Relaxed structures from a DFT study of the etch step *Au + *F → AuF(g) (the Au is an adatom, and takes F from the terrace) on Au(111) with 0.9 F per nm² on its terrace

They can include metastable forms and reference structures, such as a clean host or a free molecule. Learned potentials proposed many of the starting structures, and made any amorphous part.

A slab (Au65F), relaxed in r2SCAN+rVV10 with the first 32 atoms held:
66
Lattice="11.5975 0 0 -5.7987 10.0437 0 0 0 22.5" pbc="T T F"
Au 0 1.674 6
Au 2.899 1.674 6
Au 5.799 1.674 6
Au 8.698 1.674 6
Au -1.45 4.185 6
Au 1.45 4.185 6
Au 4.349 4.185 6
Au 7.248 4.185 6
Au -2.899 6.696 6
Au 0 6.696 6
Au 2.899 6.696 6
Au 5.799 6.696 6
Au -4.349 9.207 6
Au -1.45 9.207 6
Au 1.45 9.207 6
Au 4.349 9.207 6
Au 1.45 0.837 8.367
Au 4.349 0.837 8.367
Au 7.248 0.837 8.367
Au 10.148 0.837 8.367
Au 0 3.348 8.367
Au 2.899 3.348 8.367
Au 5.799 3.348 8.367
Au 8.698 3.348 8.367
Au -1.45 5.859 8.367
Au 1.45 5.859 8.367
Au 4.349 5.859 8.367
Au 7.248 5.859 8.367
Au -2.899 8.37 8.367
Au 0 8.37 8.367
Au 2.899 8.37 8.367
Au 5.799 8.37 8.367
Au 0.005 0.006 10.713
Au 2.895 0.022 10.731
Au 5.787 0.011 10.707
Au 8.702 0.006 10.709
Au 1.448 2.508 10.702
Au 4.34 2.524 10.722
Au 7.241 2.521 10.719
Au 10.138 2.516 10.714
Au -0.004 5.031 10.721
Au 5.79 5.03 10.721
Au 8.685 5.036 10.703
Au -4.344 7.547 10.699
Au -1.446 7.536 10.728
Au 4.347 7.539 10.729
Au 2.885 5.029 10.751
Au 1.444 7.531 10.755
Au 1.306 4.15 13.019
Au 2.897 1.585 13.121
Au -0.038 1.666 13.111
Au 5.806 1.7 13.113
Au 8.682 1.7 13.129
Au -1.516 4.191 13.095
Au 7.278 4.199 13.126
Au 4.465 4.257 13.085
Au -2.938 6.719 13.13
Au 5.873 6.747 13.127
Au -0.147 6.772 13.108
Au 3.068 6.814 13.08
Au -4.361 9.208 13.13
Au -1.45 9.242 13.123
Au 1.445 9.277 13.064
Au 4.367 9.29 13.128
F 1.51 6.346 14.651
Au 2.867 3.423 15.064

A slab (Au65F), relaxed in r2SCAN+rVV10 with the first 32 atoms held:
66
Lattice="11.5975 0 0 -5.7987 10.0437 0 0 0 22.5" pbc="T T F"
Au 0 1.674 6
Au 2.899 1.674 6
Au 5.799 1.674 6
Au 8.698 1.674 6
Au -1.45 4.185 6
Au 1.45 4.185 6
Au 4.349 4.185 6
Au 7.248 4.185 6
Au -2.899 6.696 6
Au 0 6.696 6
Au 2.899 6.696 6
Au 5.799 6.696 6
Au -4.349 9.207 6
Au -1.45 9.207 6
Au 1.45 9.207 6
Au 4.349 9.207 6
Au 1.45 0.837 8.367
Au 4.349 0.837 8.367
Au 7.248 0.837 8.367
Au 10.148 0.837 8.367
Au 0 3.348 8.367
Au 2.899 3.348 8.367
Au 5.799 3.348 8.367
Au 8.698 3.348 8.367
Au -1.45 5.859 8.367
Au 1.45 5.859 8.367
Au 4.349 5.859 8.367
Au 7.248 5.859 8.367
Au -2.899 8.37 8.367
Au 0 8.37 8.367
Au 2.899 8.37 8.367
Au 5.799 8.37 8.367
Au 11.59 0.006 10.727
Au 1.437 2.515 10.732
Au 4.34 2.517 10.721
Au 7.238 2.515 10.706
Au -0.008 5.015 10.732
Au 2.9 5.028 10.706
Au 5.777 5.022 10.725
Au 8.692 5.022 10.726
Au -1.466 7.536 10.711
Au 1.445 7.53 10.72
Au 4.335 7.524 10.726
Au 7.228 7.528 10.702
Au -2.909 10.038 10.711
Au -0.016 10.042 10.709
Au 2.893 10.043 10.707
Au -1.45 2.515 10.76
Au 1.452 4.192 13.01
Au 0.011 1.494 13.102
Au 2.903 1.636 13.101
Au 5.782 1.636 13.122
Au 8.64 1.653 13.065
Au 4.407 4.123 13.125
Au 7.192 4.168 13.119
Au -1.621 4.296 13.1
Au -2.956 6.742 13.122
Au -0.042 6.727 13.093
Au 5.775 6.692 13.131
Au 2.864 6.792 13.118
Au -4.347 9.152 13.125
Au -1.47 9.204 13.127
Au 1.401 9.226 13.116
Au 4.303 9.187 13.116
F -0.387 3.151 14.626
Au 2.869 5.019 15.144

A slab (Au65F), relaxed in r2SCAN+rVV10 with the first 32 atoms held:
66
Lattice="11.5975 0 0 -5.7987 10.0437 0 0 0 22.5" pbc="T T F"
Au 0 1.674 6
Au 2.899 1.674 6
Au 5.799 1.674 6
Au 8.698 1.674 6
Au -1.45 4.185 6
Au 1.45 4.185 6
Au 4.349 4.185 6
Au 7.248 4.185 6
Au -2.899 6.696 6
Au 0 6.696 6
Au 2.899 6.696 6
Au 5.799 6.696 6
Au -4.349 9.207 6
Au -1.45 9.207 6
Au 1.45 9.207 6
Au 4.349 9.207 6
Au 1.45 0.837 8.367
Au 4.349 0.837 8.367
Au 7.248 0.837 8.367
Au 10.148 0.837 8.367
Au 0 3.348 8.367
Au 2.899 3.348 8.367
Au 5.799 3.348 8.367
Au 8.698 3.348 8.367
Au -1.45 5.859 8.367
Au 1.45 5.859 8.367
Au 4.349 5.859 8.367
Au 7.248 5.859 8.367
Au -2.899 8.37 8.367
Au 0 8.37 8.367
Au 2.899 8.37 8.367
Au 5.799 8.37 8.367
Au 0 0.007 10.7
Au 2.896 0.001 10.716
Au 8.696 0.006 10.714
Au 1.442 2.512 10.711
Au 4.335 2.524 10.72
Au 7.246 2.515 10.707
Au 10.142 2.508 10.705
Au 0.003 5.016 10.719
Au 2.89 5.025 10.722
Au 5.782 5.025 10.727
Au 8.692 5.026 10.703
Au -1.442 7.538 10.746
Au 4.348 7.54 10.71
Au 7.242 7.537 10.707
Au -0.011 10.032 10.736
Au 1.435 7.537 10.754
Au -0.025 1.641 13.127
Au 2.871 1.695 13.13
Au 5.807 1.682 13.068
Au 8.716 1.724 13.13
Au -1.507 4.139 13.117
Au 1.39 4.069 13.11
Au 4.422 4.155 13.118
Au 7.259 4.188 13.113
Au -0.01 6.496 13.086
Au -2.925 6.686 13.075
Au 5.823 6.698 13.126
Au 2.938 6.796 13.053
Au -4.397 9.2 13.132
Au 4.406 9.232 13.124
Au -1.609 9.288 13.082
Au 1.592 9.335 13.073
F 0.009 8.346 14.5
Au 2.868 5.092 15.117

A molecule (AuF), relaxed in r2SCAN+rVV10:
2
AuF
Au 0.023 -0.934 -0.207
F -0.023 0.934 0.207

A slab (Au65F), relaxed in r2SCAN+rVV10 with the first 32 atoms held:
66
Lattice="11.5975 0 0 -5.7987 10.0437 0 0 0 22.5" pbc="T T F"
Au 0 1.674 6
Au 2.899 1.674 6
Au 5.799 1.674 6
Au 8.698 1.674 6
Au -1.45 4.185 6
Au 1.45 4.185 6
Au 4.349 4.185 6
Au 7.248 4.185 6
Au -2.899 6.696 6
Au 0 6.696 6
Au 2.899 6.696 6
Au 5.799 6.696 6
Au -4.349 9.207 6
Au -1.45 9.207 6
Au 1.45 9.207 6
Au 4.349 9.207 6
Au 1.45 0.837 8.367
Au 4.349 0.837 8.367
Au 7.248 0.837 8.367
Au 10.148 0.837 8.367
Au 0 3.348 8.367
Au 2.899 3.348 8.367
Au 5.799 3.348 8.367
Au 8.698 3.348 8.367
Au -1.45 5.859 8.367
Au 1.45 5.859 8.367
Au 4.349 5.859 8.367
Au 7.248 5.859 8.367
Au -2.899 8.37 8.367
Au 0 8.37 8.367
Au 2.899 8.37 8.367
Au 5.799 8.37 8.367
Au 2.886 0.004 10.707
Au 5.787 0.006 10.716
Au 8.69 0.006 10.715
Au 11.591 0.003 10.708
Au 1.44 2.523 10.729
Au 4.338 2.516 10.714
Au 7.239 2.517 10.715
Au 10.139 2.515 10.715
Au -0.009 5.028 10.719
Au 2.888 5.028 10.72
Au 5.79 5.029 10.714
Au 8.688 5.029 10.716
Au -1.455 7.536 10.727
Au 1.44 7.538 10.719
Au 4.333 7.535 10.729
Au 7.238 7.543 10.707
Au -0.026 1.661 13.104
Au 2.897 1.661 13.102
Au 5.788 1.684 13.113
Au 8.68 1.686 13.113
Au 1.435 4.127 13.093
Au -1.486 4.182 13.095
Au 4.358 4.18 13.092
Au 7.234 4.191 13.114
Au -2.939 6.708 13.103
Au -0.075 6.74 13.089
Au 2.943 6.738 13.094
Au 5.809 6.705 13.102
Au -4.365 9.217 13.114
Au -1.478 9.236 13.103
Au 1.436 9.24 13.094
Au 4.348 9.236 13.104
Au 1.425 5.873 15.133
F 1.434 5.867 17.092

A slab (Au65F), relaxed in r2SCAN+rVV10 with the first 32 atoms held:
66
Lattice="11.5975 0 0 -5.7987 10.0437 0 0 0 22.5" pbc="T T F"
Au 0 1.674 6
Au 2.899 1.674 6
Au 5.799 1.674 6
Au 8.698 1.674 6
Au -1.45 4.185 6
Au 1.45 4.185 6
Au 4.349 4.185 6
Au 7.248 4.185 6
Au -2.899 6.696 6
Au 0 6.696 6
Au 2.899 6.696 6
Au 5.799 6.696 6
Au -4.349 9.207 6
Au -1.45 9.207 6
Au 1.45 9.207 6
Au 4.349 9.207 6
Au 1.45 0.837 8.367
Au 4.349 0.837 8.367
Au 7.248 0.837 8.367
Au 10.148 0.837 8.367
Au 0 3.348 8.367
Au 2.899 3.348 8.367
Au 5.799 3.348 8.367
Au 8.698 3.348 8.367
Au -1.45 5.859 8.367
Au 1.45 5.859 8.367
Au 4.349 5.859 8.367
Au 7.248 5.859 8.367
Au -2.899 8.37 8.367
Au 0 8.37 8.367
Au 2.899 8.37 8.367
Au 5.799 8.37 8.367
Au 2.89 0.007 10.714
Au 5.785 0.002 10.708
Au 8.689 0.008 10.715
Au 11.592 0.002 10.709
Au 1.439 2.522 10.724
Au 4.342 2.52 10.722
Au 7.242 2.514 10.715
Au 10.136 2.515 10.715
Au -0.007 5.023 10.723
Au 2.889 5.027 10.719
Au 5.787 5.023 10.723
Au 8.689 5.033 10.709
Au -1.457 7.537 10.713
Au 1.446 7.538 10.723
Au 4.334 7.536 10.725
Au 7.237 7.537 10.714
Au -0.025 1.67 13.096
Au 2.885 1.654 13.107
Au 5.798 1.669 13.095
Au 8.686 1.68 13.115
Au -1.479 4.19 13.097
Au 1.4 4.176 13.11
Au 4.375 4.171 13.102
Au 7.252 4.188 13.097
Au -2.914 6.704 13.11
Au -0.042 6.72 13.106
Au 2.882 6.742 13.109
Au 5.81 6.719 13.108
Au -4.362 9.215 13.111
Au -1.464 9.216 13.11
Au 1.431 9.229 13.097
Au 4.339 9.228 13.098
Au 2.899 5.02 15.186
F 2.919 5.025 17.144

A slab (Au65F), relaxed in r2SCAN+rVV10 with the first 32 atoms held:
66
Lattice="11.5975 0 0 -5.7987 10.0437 0 0 0 22.5" pbc="T T F"
Au 0 1.674 6
Au 2.899 1.674 6
Au 5.799 1.674 6
Au 8.698 1.674 6
Au -1.45 4.185 6
Au 1.45 4.185 6
Au 4.349 4.185 6
Au 7.248 4.185 6
Au -2.899 6.696 6
Au 0 6.696 6
Au 2.899 6.696 6
Au 5.799 6.696 6
Au -4.349 9.207 6
Au -1.45 9.207 6
Au 1.45 9.207 6
Au 4.349 9.207 6
Au 1.45 0.837 8.367
Au 4.349 0.837 8.367
Au 7.248 0.837 8.367
Au 10.148 0.837 8.367
Au 0 3.348 8.367
Au 2.899 3.348 8.367
Au 5.799 3.348 8.367
Au 8.698 3.348 8.367
Au -1.45 5.859 8.367
Au 1.45 5.859 8.367
Au 4.349 5.859 8.367
Au 7.248 5.859 8.367
Au -2.899 8.37 8.367
Au 0 8.37 8.367
Au 2.899 8.37 8.367
Au 5.799 8.37 8.367
Au 1.456 2.492 10.716
Au 4.331 2.491 10.718
Au 7.238 2.51 10.719
Au 10.139 2.51 10.719
Au -2.907 5.04 10.706
Au -0.038 5.043 10.674
Au 2.894 5.016 10.739
Au 5.823 5.043 10.676
Au -4.347 7.56 10.707
Au -1.464 7.559 10.707
Au -0.005 10.039 10.714
Au 2.891 10.04 10.715
Au 5.789 10.04 10.714
Au 2.894 0.028 10.769
Au 1.46 7.52 10.754
Au 4.324 7.52 10.754
Au 1.224 4.221 12.955
Au 4.559 4.222 12.961
Au -0.028 1.648 13.099
Au 5.808 1.645 13.108
Au 8.688 1.653 13.117
Au -1.531 4.184 13.114
Au 7.313 4.183 13.117
Au -2.908 6.712 13.132
Au -0.056 6.741 13.104
Au 5.837 6.742 13.101
Au -4.367 9.195 13.13
Au -1.449 9.192 13.133
Au 1.44 9.216 13.124
Au 4.337 9.215 13.119
Au 2.886 6.712 13.167
Au 2.893 1.582 13.26
Au 2.888 3.638 14.927
F 2.884 5.769 15.334
